Relaxed structures: P63mc GaN(10-10) on Immm Na2PtO2(011)

2 cells of GaN(10-10) on 2 of Na2PtO2(011), with [1-210] along [100]; the film is strained by +0.3% and −1.5% in the plane and +0.5% along its normal. The learned potential PET-MAD placed the film on the substrate, for up to three pairs of terminations. DFT then relaxed up to 6 Å on each side of the interface, with the rest of the substrate held and the rest of the film rigid, and the same atoms of each slab alone.

The interface (28 Ga, 28 N, 20 Na, 20 O and 10 Pt atoms), relaxed in r2SCAN+rVV10:
106
Lattice="3.1359 0 0 0 10.3944 0 0 0 51.2" pbc="T T F"
Na 1.568 0.014 6.616
Na 0 5.211 6.616
O 3.134 1.511 7.238
O 1.566 6.708 7.238
Pt 1.565 2.682 7.841
Pt 3.133 7.879 7.841
O 3.132 3.868 8.427
O 1.564 9.065 8.427
Na 3.129 0.236 9.189
Na 1.561 5.433 9.189
Na 3.134 3.204 10.613
Na 1.566 8.401 10.613
O 1.568 4.754 11.356
O 0 9.951 11.356
Pt 1.568 0.749 11.934
Pt 0 5.946 11.934
O 0 1.94 12.513
O 1.568 7.137 12.513
Na 1.568 3.474 13.257
Na 0 8.671 13.257
Na 0 1.238 14.695
Na 1.568 6.435 14.695
O 1.568 2.772 15.439
O 0 7.969 15.439
Pt 0 3.964 16.018
Pt 1.568 9.161 16.018
O 1.568 5.155 16.596
O 0 10.353 16.596
Na 1.568 1.492 17.34
Na 0 6.689 17.34
Na 1.568 4.454 18.778
Na 0 9.651 18.778
O 1.568 0.79 19.522
O 0 5.987 19.522
Pt 0 1.982 20.101
Pt 1.568 7.179 20.101
O 1.571 3.16 20.69
O 3.133 8.357 20.69
Na 0.007 4.718 21.409
Na 1.562 9.915 21.408
Na 1.567 2.423 22.879
Na 3.12 7.624 22.88
O 0.272 4.155 23.56
O 1.287 9.352 23.559
Pt 2.841 0.068 24.271
Pt 1.853 5.265 24.271
O 1.245 1.111 25.134
O 0.313 6.309 25.134
Na 2.778 2.849 25.441
Na 1.915 8.045 25.441
Ga 0.887 0.532 27.122
N 0.805 3.861 27.133
Ga 0.671 5.729 27.121
N 0.752 9.059 27.133
N 2.439 1.302 27.956
N 2.254 6.5 27.956
Ga 2.364 3.271 28.057
Ga 2.329 8.468 28.057
Ga 2.381 0.655 29.833
Ga 2.313 5.853 29.833
N 2.352 3.909 29.889
N 2.341 9.106 29.889
N 0.807 1.31 30.768
Ga 0.785 3.261 30.791
N 0.75 6.507 30.768
Ga 0.772 8.459 30.791
Ga 0.779 0.665 32.615
N 0.778 3.909 32.61
Ga 0.779 5.863 32.615
N 0.778 9.107 32.61
Ga 2.346 3.264 33.548
Ga 2.346 8.461 33.548
N 2.347 1.311 33.553
N 2.347 6.508 33.553
Ga 2.347 0.665 35.385
N 2.346 3.909 35.38
Ga 2.347 5.863 35.385
N 2.346 9.107 35.38
N 0.779 1.311 36.323
Ga 0.778 3.264 36.318
N 0.779 6.508 36.323
Ga 0.778 8.461 36.318
Ga 0.779 0.665 38.155
N 0.778 3.909 38.15
Ga 0.779 5.863 38.155
N 0.778 9.107 38.15
N 2.347 1.311 39.093
Ga 2.346 3.264 39.088
N 2.347 6.508 39.093
Ga 2.346 8.461 39.088
Ga 2.349 0.678 40.935
N 2.346 3.919 40.92
Ga 2.349 5.875 40.935
N 2.346 9.117 40.92
Ga 0.779 3.244 41.802
Ga 0.779 8.442 41.802
N 0.781 1.307 41.861
N 0.781 6.504 41.861
N 0.781 3.934 43.696
N 0.781 9.132 43.696
Ga 0.782 0.681 43.777
Ga 0.782 5.878 43.777
Ga 2.349 3.095 44.332
Ga 2.349 8.292 44.332
N 2.348 1.308 44.608
N 2.348 6.505 44.608

The strained slab of P63mc GaN(10-10) alone (28 Ga and 28 N atoms), relaxed in r2SCAN+rVV10:
56
Lattice="3.1359 0 0 0 10.3944 0 0 0 30.72" pbc="T T F"
N 0.778 3.906 6.609
N 0.778 9.103 6.609
Ga 0.778 0.496 6.869
Ga 0.778 5.693 6.869
Ga 2.346 3.278 7.428
Ga 2.346 8.476 7.428
N 2.346 1.334 7.515
N 2.346 6.531 7.515
Ga 2.346 0.644 9.404
N 2.346 3.905 9.354
Ga 2.346 5.841 9.404
N 2.346 9.102 9.354
N 0.778 1.318 10.293
Ga 0.778 3.275 10.274
N 0.778 6.515 10.293
Ga 0.778 8.473 10.274
Ga 0.779 0.664 12.125
N 0.777 3.908 12.12
Ga 0.779 5.861 12.125
N 0.777 9.105 12.12
N 2.347 1.309 13.063
Ga 2.346 3.262 13.057
N 2.347 6.506 13.063
Ga 2.346 8.459 13.057
Ga 2.347 0.664 14.895
N 2.345 3.908 14.89
Ga 2.347 5.861 14.895
N 2.345 9.105 14.89
N 0.779 1.309 15.833
Ga 0.778 3.262 15.827
N 0.779 6.506 15.833
Ga 0.778 8.459 15.827
Ga 0.779 0.664 17.665
N 0.777 3.908 17.66
Ga 0.779 5.861 17.665
N 0.777 9.105 17.66
N 2.347 1.309 18.603
Ga 2.346 3.262 18.597
N 2.347 6.506 18.603
Ga 2.346 8.459 18.597
Ga 2.349 0.677 20.445
N 2.346 3.918 20.43
Ga 2.349 5.874 20.445
N 2.346 9.115 20.43
Ga 0.779 3.243 21.312
Ga 0.779 8.44 21.312
N 0.781 1.306 21.371
N 0.781 6.503 21.371
N 0.781 3.933 23.205
N 0.781 9.13 23.205
Ga 0.781 0.679 23.286
Ga 0.781 5.876 23.286
Ga 2.348 3.093 23.841
Ga 2.348 8.29 23.841
N 2.348 1.307 24.117
N 2.348 6.504 24.117
